Relaxed structures: amorphous SiO2/HfO2 with an oxide layer of 75% Ag and 25% Li

Each slab has the added oxide between SiO2 below and HfO2 above. Learned potentials melted, quenched and relaxed it. DFT then relaxed only its middle, for up to 12 steps.

A slab (Ag6Hf24Li2O100Si24), relaxed in r2SCAN:
156
Lattice="10.5 0 0 0 10.5 0 0 0 28" pbc="T T F"
O 4.816 9.271 5.077
O 5.303 1.534 5.204
O 2.946 6.941 5.301
O 7.318 10.379 5.289
O 1.127 8.597 5.391
O 5.71 4.229 5.505
Si 5.718 0.02 5.651
O 1.994 0.681 5.721
O 5.503 6.865 5.785
Si 4.252 7.87 5.793
O 0.053 6.23 5.868
O 7.854 5.862 6.003
Si 1.434 7.113 5.986
O 9.991 10.393 5.994
Si 5.011 2.874 6.086
O 3.381 3.003 6.052
O 0.699 2.908 6.161
Si 1.025 9.971 6.22
Si 8.499 0.38 6.301
O 8.59 2.023 6.278
Si 6.28 5.552 6.292
Si 2.096 2.129 6.477
Si 9.253 5.872 6.836
Si 9.8 2.844 7.008
O 5.594 0.103 7.274
O 3.852 8.416 7.26
O 9.397 4.352 7.374
O 5.571 2.79 7.63
O 1.685 7.072 7.606
O 1.512 9.627 7.75
O 8.112 10.235 7.744
O 6.005 5.307 7.893
O 2.183 1.842 8.081
O 9.069 6.907 8.099
Si 2.499 8.381 8.142
O 10.091 1.973 8.345
Si 6.66 10.375 8.456
Si 5.738 3.947 8.769
O 6.358 8.863 8.962
Si 1.069 2.124 9.229
Ag 9.921 10.232 9.283
O 6.46 0.932 9.605
O 7.105 3.644 9.679
O 4.449 4.07 9.704
Si 8.994 6.945 9.728
O 2.766 8.181 9.673
O 0.968 3.591 9.872
O 9.919 5.744 10.201
O 1.415 1.024 10.375
O 7.484 7.026 10.366
O 9.677 8.302 10.379
Si 6.507 8.335 10.478
Si 0.028 4.436 10.916
O 5.019 8.008 11.054
Si 3.402 8.172 11.148
Si 6.53 0.643 11.234
Ag 4.265 2.498 11.201
Si 7.618 3.386 11.238
O 9.258 3.571 11.346
O 7.149 9.604 11.275
Ag 4.917 5.302 11.639
O 7.553 1.798 11.684
Si 1.682 0.244 11.841
O 2.793 9.529 11.759
O 2.996 6.79 11.933
O 5.117 0.624 11.952
Si 10.033 8.608 11.992
O 0.209 10.065 11.994
O 1.048 4.913 12.087
O 6.798 4.3 12.243
O 0.608 7.499 12.364
Si 1.605 6.299 12.704
O 2.098 1.225 13.012
O 8.81 8.576 12.979
Ag 5.431 9.415 13.498
Li 7.114 5.439 13.601
O 6.487 7.535 13.761
Si 8.054 7.632 14.109
O 8.72 6.174 14.163
O 1.863 6.255 14.28
O 4.499 1.486 14.778
O 2.114 9.441 14.754
Hf 2.682 0.888 14.963
O 8.457 8.329 15.534
Hf 1.828 7.761 15.582
Ag 5.939 0.375 15.758
O 1.768 2.395 15.83
Li 9.383 6.409 15.861
Ag 4.905 3.094 16.372
O 3.338 7.534 16.774
O 0.288 7.69 16.867
O 7.34 5.45 17.001
O 10.483 10.396 17.017
O 3.42 0.02 17.082
O 3.292 4.611 17.073
O 10.436 5.128 17.052
Hf 8.992 9.111 17.239
O 7.164 10.012 17.211
Hf 1.476 3.682 17.276
O 7.629 2.344 17.507
Hf 8.657 3.989 17.508
O 10.199 2.683 17.877
Hf 3.538 8.865 18.321
Hf 3.613 5.9 18.536
Hf 0.273 0.928 18.623
Hf 6.91 0.902 18.609
O 5.302 2.199 18.566
Hf 0.256 6.539 18.635
O 5.124 7.476 18.557
O 8.783 7.524 18.564
Hf 3.648 1.257 18.726
O 1.983 2.293 18.669
Hf 6.891 6.395 18.676
O 2.089 7.469 18.927
O 1.691 4.994 19.088
O 8.883 10.475 19.11
O 8.69 4.935 19.2
O 5.365 5.033 19.158
O 5.086 10.146 19.156
O 1.984 10.188 19.179
O 0.065 0.919 20.784
O 3.565 0.924 20.778
O 7.061 0.92 20.78
O 0.062 6.169 20.788
O 3.567 6.173 20.786
O 7.063 6.17 20.789
O 0.066 3.642 20.979
O 3.56 3.647 20.981
O 7.061 3.646 20.98
O 0.062 8.894 20.975
O 3.561 8.898 20.983
O 7.064 8.892 20.979
Hf 1.812 4.758 21.273
Hf 5.311 4.76 21.273
Hf 8.814 4.759 21.271
Hf 1.811 10.01 21.265
Hf 5.314 10.007 21.266
Hf 8.812 10.008 21.265
Hf 0.063 2.173 22.366
Hf 3.562 2.171 22.366
Hf 7.06 2.172 22.363
Hf 0.063 7.426 22.368
Hf 3.562 7.423 22.37
Hf 7.063 7.421 22.37
O 1.82 0.877 22.738
O 5.314 0.877 22.738
O 8.805 0.88 22.736
O 1.819 6.13 22.742
O 5.313 6.127 22.748
O 8.814 6.129 22.744
O 1.81 3.317 22.799
O 5.308 3.317 22.794
O 8.814 3.319 22.791
O 1.808 8.57 22.793
O 5.314 8.567 22.792
O 8.813 8.571 22.792

A slab (Ag6Hf24Li2O100Si24), relaxed in r2SCAN:
156
Lattice="10.5 0 0 0 10.5 0 0 0 28" pbc="T T F"
O 3.835 1.949 5.13
O 5.42 7.312 5.129
O 4.566 9.791 5.213
O 7.179 9.641 5.291
O 4.214 4.76 5.377
O 2.009 0.063 5.564
O 0.617 8.298 5.621
O 9.753 10.49 5.622
O 2.869 7.014 5.668
Si 5.799 8.831 5.695
Si 3.579 0.453 5.773
O 0.619 5.64 5.756
Si 4.319 6.324 5.872
O 7.817 1.751 5.98
Si 3.627 3.347 5.976
Si 8.202 0.136 6.103
Si 0.658 9.84 6.118
O 2.006 3.444 6.154
Si 1.352 7.005 6.217
O 9.778 3.491 6.264
Si 0.667 4.243 6.586
Si 8.435 2.931 6.964
O 5.976 8.555 7.288
O 3.978 0.544 7.351
O 4.425 3.103 7.372
O 7.401 4.099 7.487
O 4.625 6.351 7.475
O 0.725 9.852 7.727
O 8.092 10.269 7.697
O 1.272 7.04 7.85
Si 4.677 1.736 8.21
O 0.771 4.534 8.185
O 8.822 2.155 8.331
Si 5.634 7.336 8.301
O 6.238 1.427 8.534
Si 7.788 0.97 8.745
O 6.863 6.361 8.751
Si 7.147 4.785 8.94
Si 1.313 5.878 9.025
Si 1.018 9.815 9.312
Li 10.074 3.387 9.416
O 4.959 8.111 9.533
O 3.796 1.798 9.552
O 2.46 9.123 9.608
O 0.952 0.865 9.746
O 6.035 3.945 9.749
O 8.569 4.772 9.748
O 2.707 5.755 9.828
O 10.374 9.046 10.146
O 0.225 6.099 10.172
O 8.115 0.748 10.271
Si 3.804 8.784 10.458
Si 9.265 5.84 10.78
O 0.582 3.21 10.885
O 8.605 7.3 10.886
Si 3.849 1.292 11.09
O 4.299 10.21 11.1
Si 0.89 1.692 11.156
Si 5.597 3.825 11.34
Si 3.233 5.972 11.408
O 3.528 7.604 11.543
Si 9.588 8.494 11.46
O 4.614 5.088 11.556
O 4.93 2.363 11.719
Si 8.56 0.63 11.839
O 2.392 1.425 11.809
O 10.147 1.051 12.051
O 7.004 3.954 12.109
O 8.526 9.539 12.098
O 9.226 5.223 12.269
O 2.259 5.575 12.582
O 0.06 7.993 12.636
O 7.515 1.384 12.752
Ag 0.786 4.072 13.078
Si 8.114 4.436 13.197
O 9.057 3.344 13.956
Ag 8.83 7.324 14.021
O 5.276 10.45 13.966
Ag 2.372 7.089 14.236
Hf 6.273 1.577 14.326
O 7.383 5.383 14.257
O 5.461 3.386 14.366
O 4.645 6.901 14.535
Ag 0.449 8.971 14.495
Hf 5.216 8.803 15.009
Hf 5.487 5.198 15.165
O 7.144 8.073 15.15
O 7.96 1.001 15.349
O 0.813 0.972 15.441
Hf 9.75 2.128 15.422
O 3.56 9.374 15.987
O 0.306 3.409 16.468
O 5.714 1.642 16.568
O 0.896 9.098 16.561
O 4.162 4.759 16.704
Hf 2.209 0.104 16.762
Li 2.35 3.977 16.835
O 6.541 5.806 16.833
O 6.005 9.302 16.892
Hf 7.515 7.696 17.068
Hf 7.434 0.588 17.295
O 9.362 7.171 17.314
O 2.633 2.144 17.41
O 9.04 1.889 17.505
O 8.454 9.47 17.787
Ag 8.016 4.058 17.883
Ag 10.392 5.487 18.081
O 3.831 7.251 18.104
Hf 4.642 1.967 18.248
Hf 0.529 2.306 18.216
Hf 10.411 8.778 18.245
Hf 5.042 5.677 18.278
O 3.635 0.119 18.361
Hf 4.691 8.943 18.407
O 0.905 0.278 18.579
O 5.811 3.737 18.758
O 6.318 7.421 18.795
O 6.165 0.56 18.861
O 1.244 3.947 18.884
O 1.077 7.431 18.907
O 4.989 2.12 20.461
O 10.244 2.104 20.462
O 4.992 5.61 20.461
O 10.247 5.607 20.463
O 4.991 9.108 20.454
O 10.241 9.113 20.456
O 2.268 9.113 20.649
O 2.268 2.114 20.66
O 7.517 2.114 20.655
O 2.271 5.612 20.657
O 7.523 5.608 20.65
O 7.514 9.11 20.66
Hf 1.153 0.362 20.942
Hf 6.405 0.362 20.942
Hf 1.155 3.862 20.948
Hf 6.402 3.863 20.945
Hf 1.155 7.363 20.94
Hf 6.404 7.357 20.942
Hf 3.739 2.114 22.047
Hf 8.989 2.109 22.044
Hf 3.74 5.613 22.046
Hf 8.988 5.608 22.043
Hf 3.739 9.112 22.037
Hf 8.991 9.109 22.041
O 5.031 0.364 22.409
O 10.282 0.357 22.416
O 5.033 3.865 22.42
O 10.282 3.858 22.418
O 5.032 7.363 22.413
O 10.282 7.364 22.41
O 2.591 0.361 22.468
O 7.842 0.363 22.47
O 2.591 3.865 22.477
O 7.841 3.862 22.472
O 2.592 7.366 22.467
O 7.842 7.355 22.47

A slab (Ag6Hf24Li2O100Si24), relaxed in r2SCAN:
156
Lattice="10.5 0 0 0 10.5 0 0 0 28" pbc="T T F"
O 3.696 0.195 5.09
O 1.957 2.213 5.128
O 0.95 10.071 5.177
O 6.264 9.827 5.29
O 7.103 7.134 5.463
O 8.821 9.131 5.473
Si 2.177 0.62 5.55
O 6.562 4.452 5.558
O 1.336 4.87 5.644
O 9.173 5.46 5.554
O 0.394 7.495 5.805
Si 5.102 0.3 5.947
O 3.919 3.954 5.903
Si 7.304 8.705 5.918
Si 2.313 3.588 5.994
Si 7.601 5.665 6
Si 10.387 9.056 5.961
O 5.554 1.892 6.066
Si 0.138 5.901 6.155
Si 5.445 3.518 6.361
O 2.238 0.575 7.159
O 4.855 10.169 7.431
O 2.057 3.175 7.542
O 6.982 8.707 7.532
O 10.259 9.547 7.504
O 7.612 5.646 7.623
O 0.058 5.784 7.769
O 5.776 3.847 7.95
Si 1.889 1.726 8.226
O 4.657 7.613 8.336
Si 5.565 8.991 8.296
O 0.335 1.472 8.622
Si 6.919 4.729 8.754
Si 10.296 10.442 8.832
O 2.341 6.34 8.964
Si 0.725 6.123 9.201
O 2.82 9.013 9.238
Si 3.406 7.489 9.308
O 8.795 10.338 9.329
O 3.012 1.245 9.414
Ag 7.86 1.595 9.361
O 6.22 5.725 9.745
O 0.138 7.514 9.736
O 5.242 9.807 9.722
O 7.585 3.626 9.849
Si 3.646 10.297 9.844
O 0.769 9.996 10.064
O 0.448 5.054 10.405
Si 0.377 8.652 10.837
O 3.844 7.376 10.909
Li 5.554 6.032 11.278
Si 7.626 3.631 11.523
O 3.45 10.059 11.51
O 9.567 8.924 11.646
O 9.224 3.579 11.82
Si 10.078 4.986 11.8
O 8.988 6.198 11.844
O 1.555 8.251 11.903
Si 3.142 8.471 11.907
O 6.875 2.32 12.177
O 6.953 4.877 12.302
O 7.736 10.427 12.632
Si 7.755 6.332 12.98
O 6.106 6.958 12.95
Si 8.781 9.255 12.959
Ag 3.278 1.146 13.148
O 0.404 4.998 13.189
Si 7.078 1.206 13.345
O 3.752 8.197 13.376
O 8.195 7.889 13.528
Si 4.862 7.111 13.943
O 5.713 0.568 14.005
O 9.763 9.94 14.092
O 4.175 5.683 14.196
O 2.574 2.772 14.32
O 8.294 5.53 14.368
O 7.916 1.785 14.628
Ag 6.66 4.222 14.973
Hf 10.142 4.969 15.049
Ag 2.497 9.671 15.166
Ag 1.112 1.573 15.33
Hf 3.291 4.279 15.32
O 5.266 7.905 15.334
Si 9.868 9.398 15.602
O 1.558 5.429 15.697
O 0.691 8.454 15.662
Hf 5.691 9.993 15.68
O 4.999 3.21 15.864
O 9.946 3.192 15.859
O 8.477 8.74 16.112
O 4.08 0.327 16.313
Hf 8.512 1.98 16.528
O 9.985 0.274 16.602
O 9.877 6.125 16.772
O 6.702 0.836 16.863
O 3.793 5.55 16.959
Hf 1.341 6.979 17.102
O 6.77 6.272 17.235
O 3.053 8.065 17.302
Hf 4.573 2.065 17.427
Hf 4.884 7.22 17.356
O 2.856 3.106 17.486
O 7.755 3.432 17.643
Hf 8.521 7.373 17.641
O 5.877 8.965 17.596
O 0.062 8.211 18.17
Ag 2.815 9.895 18.484
O 5.112 3.585 18.735
Hf 3.331 4.667 18.704
Hf 6.781 4.798 18.659
Hf 10.175 10.116 18.736
Hf 6.824 10.319 18.739
O 1.594 5.83 18.846
O 8.554 0.965 18.932
Li 10.19 5.074 18.93
O 8.28 8.901 18.934
O 1.22 0.759 19.145
O 5.09 0.873 19.098
O 8.442 5.958 19.181
O 4.923 6.172 19.15
O 3.209 4.876 20.805
O 6.71 4.875 20.801
O 10.206 4.874 20.803
O 3.201 10.125 20.805
O 6.706 10.125 20.805
O 10.204 10.125 20.806
O 3.21 2.152 21.005
O 6.712 2.154 21.002
O 10.209 2.153 21.003
O 3.209 7.404 20.999
O 6.707 7.403 20.996
O 10.209 7.402 20.999
Hf 1.458 1.041 21.29
Hf 4.961 1.043 21.289
Hf 8.459 1.04 21.291
Hf 1.459 6.292 21.286
Hf 4.958 6.291 21.284
Hf 8.458 6.291 21.284
Hf 3.21 3.627 22.391
Hf 6.712 3.63 22.389
Hf 10.209 3.627 22.391
Hf 3.207 8.878 22.389
Hf 6.707 8.875 22.388
Hf 10.207 8.877 22.389
O 1.458 2.481 22.819
O 4.962 2.483 22.816
O 8.46 2.484 22.816
O 1.46 4.922 22.759
O 4.961 4.923 22.758
O 8.459 4.926 22.762
O 1.458 7.732 22.811
O 4.958 7.731 22.812
O 8.456 7.732 22.808
O 1.456 10.172 22.763
O 4.955 10.174 22.761
O 8.457 10.174 22.766

A slab (Ag6Hf24Li2O100Si24), relaxed in r2SCAN:
156
Lattice="10.5 0 0 0 10.5 0 0 0 28" pbc="T T F"
O 8.274 3.358 5.088
O 6.327 1.685 5.169
O 5.627 4.313 5.403
O 10.084 5.055 5.497
O 4.597 10.316 5.529
O 1.891 0.118 5.628
Si 6.782 3.162 5.66
O 0.167 2.249 5.802
Si 9.652 3.538 5.944
O 1.067 7.062 5.95
O 9.786 10.264 5.929
O 9.02 7.674 5.969
O 7.184 9.766 6.031
Si 5.993 0.391 6.097
O 3.303 5.57 6.244
O 3.271 8.268 6.169
Si 3.222 9.884 6.249
Si 0.534 0.724 6.332
Si 10.114 6.482 6.307
Si 8.67 9.215 6.46
Si 4.653 4.762 6.669
Si 2.508 6.942 6.661
O 6.888 3.154 7.288
O 4.352 3.371 7.505
O 9.363 3.619 7.527
O 5.704 0.952 7.621
O 5.41 5.811 7.635
O 3.261 10.345 7.801
O 9.987 6.098 7.899
O 0.81 0.624 7.961
Si 5.638 2.513 8.094
O 8.748 9.251 8.081
O 2.224 7.022 8.254
Si 9.175 4.836 8.566
O 6.569 7.898 8.579
O 7.698 5.417 8.83
Si 6.348 6.304 8.835
Si 2.168 0.381 8.851
Li 4.902 10.13 9.219
Si 7.688 8.876 9.278
O 2.926 1.666 9.48
O 5.805 2.855 9.673
O 9.919 4.226 9.893
Si 1.805 6.818 9.86
O 1.853 9.833 9.998
O 6.56 9.773 10.081
Li 9.72 2.202 10.208
O 1.923 5.207 10.159
O 5.648 6.135 10.225
O 0.202 7.015 10.264
O 8.591 8.375 10.466
O 2.754 7.74 10.752
Si 0.733 4.421 10.966
Si 2.732 2.042 11.086
O 1.271 2.836 11.084
O 8.75 1.274 11.332
Si 5.543 3.214 11.307
Si 9.438 7.246 11.269
O 4.401 9.527 11.318
Si 2.7 9.367 11.405
O 3.928 3.065 11.495
O 8.213 6.134 11.488
Si 6.574 6.138 11.58
Si 5.977 9.213 11.615
O 2.622 0.679 11.911
O 6.101 4.616 12.003
O 6.29 2.063 12.097
O 6.179 7.651 12.1
Si 7.59 1.126 12.409
O 0.252 4.952 12.356
O 9.937 7.852 12.644
O 6.857 10.137 12.58
O 1.905 8.926 12.762
Ag 0.21 1.692 13.006
Si 0.548 8.582 13.592
O 8.161 1.415 13.897
O 10.385 10.042 13.972
Ag 0.382 5.549 14.513
Ag 1.795 3.198 14.822
Ag 9.266 3.272 14.759
O 0.709 7.719 14.913
Hf 8.688 10.296 15.198
Ag 1.39 0.437 15.298
O 7.566 8.786 15.31
O 8.598 1.23 16.598
O 2.577 1.333 16.666
O 2.537 4.009 16.744
O 9.788 9.56 16.703
O 8.811 4.037 16.782
O 5.547 6.683 16.843
O 5.68 1.433 16.927
O 2.21 6.683 16.896
O 9.136 6.901 16.903
O 2.208 9.215 16.917
Ag 0.322 2.834 17.008
O 5.666 3.913 16.989
O 5.491 9.162 17.026
Hf 7.212 7.854 17.102
Hf 0.497 7.872 17.159
Hf 4.01 2.64 17.355
Hf 7.3 2.651 17.405
Hf 3.871 7.87 17.379
Hf 2.126 5.24 18.412
Hf 9.16 5.369 18.411
Hf 5.673 0.045 18.456
Hf 2.151 0.08 18.452
Hf 9.246 0.1 18.457
O 0.427 1.143 18.505
Hf 5.638 5.329 18.459
O 0.419 6.447 18.621
O 7.366 6.411 18.635
O 7.517 9.162 18.684
O 3.909 1.191 18.776
O 7.44 1.214 18.826
O 3.893 6.428 18.78
O 3.896 3.905 18.933
O 0.404 4.022 18.902
O 0.42 9.119 18.898
O 3.858 9.157 18.949
O 7.419 3.93 18.951
O 2.165 5.062 20.572
O 5.667 5.066 20.573
O 9.158 5.066 20.574
O 2.165 10.31 20.567
O 5.666 10.314 20.569
O 9.157 10.315 20.569
O 2.168 2.535 20.763
O 5.67 2.538 20.769
O 9.168 2.539 20.766
O 2.168 7.784 20.765
O 5.668 7.787 20.769
O 9.166 7.787 20.767
Hf 0.418 3.651 21.055
Hf 3.918 3.651 21.054
Hf 7.418 3.655 21.058
Hf 0.418 8.899 21.051
Hf 3.919 8.9 21.052
Hf 7.417 8.904 21.055
Hf 2.168 1.063 22.15
Hf 5.669 1.065 22.154
Hf 9.167 1.065 22.153
Hf 2.168 6.314 22.155
Hf 5.669 6.315 22.158
Hf 9.166 6.316 22.158
O 0.416 5.02 22.526
O 3.918 5.02 22.528
O 7.415 5.022 22.536
O 0.415 10.27 22.52
O 3.917 10.269 22.523
O 7.416 10.271 22.53
O 0.419 2.211 22.579
O 3.917 2.21 22.58
O 7.419 2.212 22.581
O 0.418 7.462 22.58
O 3.917 7.462 22.582
O 7.419 7.463 22.583

A slab (Ag6Hf24Li2O100Si24), relaxed in r2SCAN:
156
Lattice="10.5 0 0 0 10.5 0 0 0 29" pbc="T T F"
O 10.432 10.447 5.373
O 2.629 0.649 5.474
O 0.204 5.222 5.471
O 7.85 9.579 5.496
O 2.8 4.302 5.591
O 0.784 2.546 5.651
O 5.471 4.987 5.703
O 8.093 5.905 5.662
O 9.876 7.841 5.824
O 6.049 7.687 5.855
O 5.212 10.276 5.87
Si 1.084 0.961 5.955
Si 1.238 4.073 6.052
Si 9.383 9.387 6.066
O 4.524 2.376 6.186
Si 6.55 6.152 6.169
Si 9.622 6.257 6.171
Si 4.026 0.804 6.342
Si 4.257 4.004 6.286
Si 6.425 9.243 6.254
O 1.032 0.646 7.542
O 1.184 4.244 7.664
O 9.28 9.691 7.671
O 4.113 4.438 7.843
O 6.723 6.075 7.763
O 9.85 6.064 7.79
O 3.598 0.367 7.876
O 6.734 9.429 7.856
Si 8.024 10.09 8.62
Si 2.177 0.593 8.665
O 7.815 1.216 8.71
Si 0.467 5.274 8.684
O 7.861 3.948 8.765
O 5.628 2.714 8.99
Si 7.15 5.344 9.136
Si 4.713 4.001 9.293
O 1.59 6.308 9.286
Si 7.217 2.554 9.448
O 2.275 1.968 9.458
Li 6.368 8.129 9.556
O 1.76 9.963 9.753
O 5.706 5.144 9.861
O 10.433 4.446 9.952
O 7.875 6.438 10.111
O 7.849 9.429 10.088
O 3.637 3.805 10.482
Si 1.889 6.762 10.828
Si 2.757 2.516 10.9
O 7.506 2.538 10.961
O 3.411 7.23 11.069
Si 0.997 9.564 11.133
O 0.873 7.973 11.162
O 9.984 10.133 11.297
O 5.974 7.514 11.43
Si 0.498 4.291 11.476
Si 8.478 9.574 11.623
O 1.409 2.965 11.667
Si 7.436 6.776 11.682
O 3.545 1.427 11.775
O 1.432 5.563 11.818
Li 8.945 2.138 11.864
Si 4.507 7.821 12.157
O 8.378 8.04 12.174
O 4.335 9.455 12.19
O 9.721 4.051 12.371
O 1.798 10.1 12.431
O 7.801 0.213 12.518
O 7.492 5.418 12.532
Si 3.34 0.122 12.744
Si 8.435 4.291 13.37
O 8.055 2.679 13.528
O 4.449 7.174 13.579
Si 7.343 1.212 13.807
O 5.784 1.512 13.877
O 3.338 0.453 14.313
Ag 3.319 5.471 14.446
Ag 1.052 9.179 14.703
O 8.793 4.891 14.753
Ag 10.476 6.182 15.008
O 7.931 0.44 15.087
Hf 4.434 1.857 15.33
O 3.378 3.48 15.302
O 1.843 7.188 15.277
Ag 5.147 8.14 15.328
Ag 10.054 1.028 15.449
Ag 7.673 3.994 16.701
O 5.832 1.566 16.839
O 0.909 1.8 16.961
O 9.021 6.139 17.047
O 6.15 8.948 17.049
O 3.366 9.046 17.035
O 3.386 1.771 17.133
O 3.503 5.569 17.107
O 0.819 9.155 17.065
O 8.62 2.031 17.16
O 6.302 5.743 17.249
Hf 2.208 7.207 17.244
O 8.66 9.041 17.156
Hf 7.607 0.323 17.289
Hf 2.49 3.795 17.318
O 1.058 5.263 17.262
Hf 2.156 0.149 17.55
Hf 7.58 7.342 17.63
Hf 10.113 2.097 18.625
O 4.233 3.701 18.644
Hf 10.078 5.601 18.636
Hf 4.913 5.672 18.636
Hf 4.818 8.954 18.602
Hf 4.849 1.775 18.676
Hf 10.055 9.037 18.679
O 3.72 7.303 18.819
O 9.001 0.305 18.909
O 9.258 3.837 18.944
O 0.994 7.322 18.946
O 3.706 0.184 18.982
O 6.346 0.34 19.036
O 1.444 3.377 19.05
O 1.026 0.18 19.161
O 6.278 7.381 19.236
O 8.887 7.365 19.24
O 5.16 9.108 20.631
O 0.067 5.503 20.743
O 5.224 5.561 20.715
O 10.466 1.924 20.783
O 2.496 8.986 20.835
O 10.491 8.95 20.809
O 5.308 2.021 20.892
O 2.574 5.524 20.894
O 2.514 1.868 20.98
Hf 6.5 0.181 21.128
Hf 1.673 3.732 21.122
Hf 1.467 7.187 21.14
Hf 1.385 0.183 21.204
O 7.769 5.225 21.184
Hf 6.71 7.051 21.311
O 7.744 9.077 21.355
O 7.819 1.593 21.78
Hf 3.984 8.959 22.249
Hf 6.621 3.53 22.27
Hf 9.347 5.411 22.368
Hf 4.103 5.66 22.403
Hf 9.406 8.752 22.406
Hf 4.035 1.773 22.502
Hf 9.581 2.073 22.501
O 0.344 3.736 22.647
O 3.26 3.737 22.572
O 0.153 7.163 22.71
O 2.84 7.277 22.738
O 5.332 7.489 22.685
O 5.279 10.496 22.698
O 2.729 0.12 22.811
O 8.213 7.103 22.829
O 10.252 0.148 22.854
O 8.431 3.683 23.21
O 5.792 5.016 23.189
O 5.561 2.463 23.509

A slab (Ag6Hf24Li2O100Si24), relaxed in r2SCAN:
156
Lattice="10.5 0 0 0 10.5 0 0 0 28" pbc="T T F"
O 8.019 7.15 5.093
O 6.321 9.27 5.198
O 5.318 6.712 5.345
O 8.17 0.663 5.548
O 4.869 4.063 5.486
O 5.598 1.404 5.72
O 0.346 6.641 5.74
Si 6.573 7.713 5.671
O 3.066 2.214 5.898
Si 6.651 0.181 5.985
O 2.818 5.676 5.991
O 0.367 1.914 6.136
Si 4.449 5.534 6.085
Si 9.285 6.987 6.131
Si 4.62 2.615 6.218
O 8.524 3.012 6.317
Si 9.27 1.555 6.413
O 1.88 10.378 6.463
Si 1.857 1.486 6.695
Si 1.638 6.504 6.742
O 9.398 8.479 6.784
O 8.886 5.684 7.014
O 2.342 7.92 7.062
O 6.735 7.722 7.291
Si 8.494 4.187 7.43
O 6.513 10.289 7.583
O 9.37 0.597 7.736
O 4.791 5.529 7.681
Si 1.972 9.331 7.697
O 4.869 2.918 7.819
Si 9.541 9.507 8.04
O 7.057 4.287 8.13
O 1.124 5.967 8.208
O 2.27 1.735 8.283
Si 6.81 8.898 8.401
O 9.59 3.572 8.458
Si 5.484 4.293 8.475
O 0.569 9.319 8.533
O 3.149 9.835 8.689
O 8.322 9.037 9.033
Si 2.843 0.752 9.466
O 3.523 6.875 9.458
O 5.645 8.631 9.47
Si 1.937 6.511 9.623
O 5.09 4.11 10.023
O 4.11 1.514 10.105
Si 9.683 3.42 10.1
O 1.346 7.877 10.281
Si 4.591 7.752 10.355
O 8.91 2.058 10.588
O 0.715 3.128 10.579
O 1.913 0.135 10.669
O 9.132 4.751 10.812
O 1.786 5.435 10.787
Ag 7.38 5.867 10.822
Si 4.446 2.886 10.902
O 5.541 6.825 11.244
Si 2.04 9.06 11.169
O 3.635 8.708 11.296
O 3.117 3.37 11.648
Si 1.645 4.029 11.555
O 7.135 0.392 11.67
Si 8.579 1.175 11.892
O 5.542 2.578 12.022
O 9.761 0.237 12.421
O 1.257 8.997 12.573
Si 6.396 1.424 12.746
Ag 9.436 5.582 12.847
Ag 5.578 5.701 12.948
O 1.067 4.212 13.037
O 7.889 2.084 13.125
Si 0.361 10.068 13.417
Ag 3.428 0.786 13.932
O 5.548 0.771 13.923
O 1.346 0.635 14.113
O 5.859 4.517 14.609
O 10.199 9.22 14.658
Ag 7.952 3.958 14.819
O 3.141 4.729 14.82
O 10.364 6.208 14.793
Ag 6.711 9.822 14.928
Hf 1.063 4.566 15.036
O 9.951 3.267 15.309
Si 4.552 4.512 15.529
Li 1.478 9.889 15.537
O 7.794 8.233 15.766
Hf 9.788 7.744 15.989
O 4.553 3.25 16.576
O 1.432 8.376 16.65
O 1.556 3.185 16.699
O 4.805 5.719 16.712
O 8.423 0.998 16.839
Hf 10.182 1.978 16.811
O 1.533 5.744 16.794
O 1.343 0.639 16.919
O 4.605 0.595 16.881
O 8.347 6.093 16.909
O 4.735 8.241 16.873
Hf 6.577 7.236 17.067
Li 6.488 1.836 17.299
Hf 3.093 1.881 17.315
Hf 2.997 7.225 17.281
O 9.771 8.821 17.842
O 9.916 3.424 18.163
O 6.728 3.56 18.198
O 6.773 8.75 18.304
Hf 4.949 4.441 18.447
Hf 1.317 4.568 18.401
Hf 8.392 4.793 18.422
Hf 1.168 9.712 18.369
Hf 4.835 9.812 18.351
Hf 8.292 10.196 18.382
O 3.161 3.366 18.715
O 2.971 8.664 18.665
O 6.484 6.022 18.826
O 3.036 0.647 18.905
O 6.498 0.667 18.881
O 10.121 0.667 18.879
O 10.175 5.816 18.94
O 3.085 5.93 18.852
O 1.325 4.762 20.523
O 4.821 4.764 20.526
O 8.33 4.766 20.526
O 1.321 10.014 20.518
O 4.83 10.015 20.519
O 8.325 10.016 20.519
O 1.329 2.042 20.707
O 4.824 2.042 20.712
O 8.326 2.042 20.712
O 1.326 7.288 20.716
O 4.825 7.29 20.714
O 8.324 7.291 20.714
Hf 3.075 0.924 20.997
Hf 6.575 0.925 21
Hf 10.077 0.923 20.999
Hf 3.075 6.171 21.009
Hf 6.574 6.174 21.006
Hf 10.075 6.172 21.009
Hf 1.328 3.506 22.105
Hf 4.824 3.507 22.107
Hf 8.328 3.507 22.105
Hf 1.325 8.758 22.103
Hf 4.826 8.759 22.103
Hf 8.325 8.762 22.104
O 3.075 2.354 22.532
O 6.575 2.36 22.528
O 10.079 2.357 22.525
O 3.071 4.798 22.482
O 6.575 4.801 22.477
O 10.08 4.8 22.483
O 3.077 7.608 22.535
O 6.574 7.611 22.532
O 10.073 7.61 22.531
O 3.073 10.048 22.465
O 6.577 10.054 22.475
O 10.074 10.052 22.474
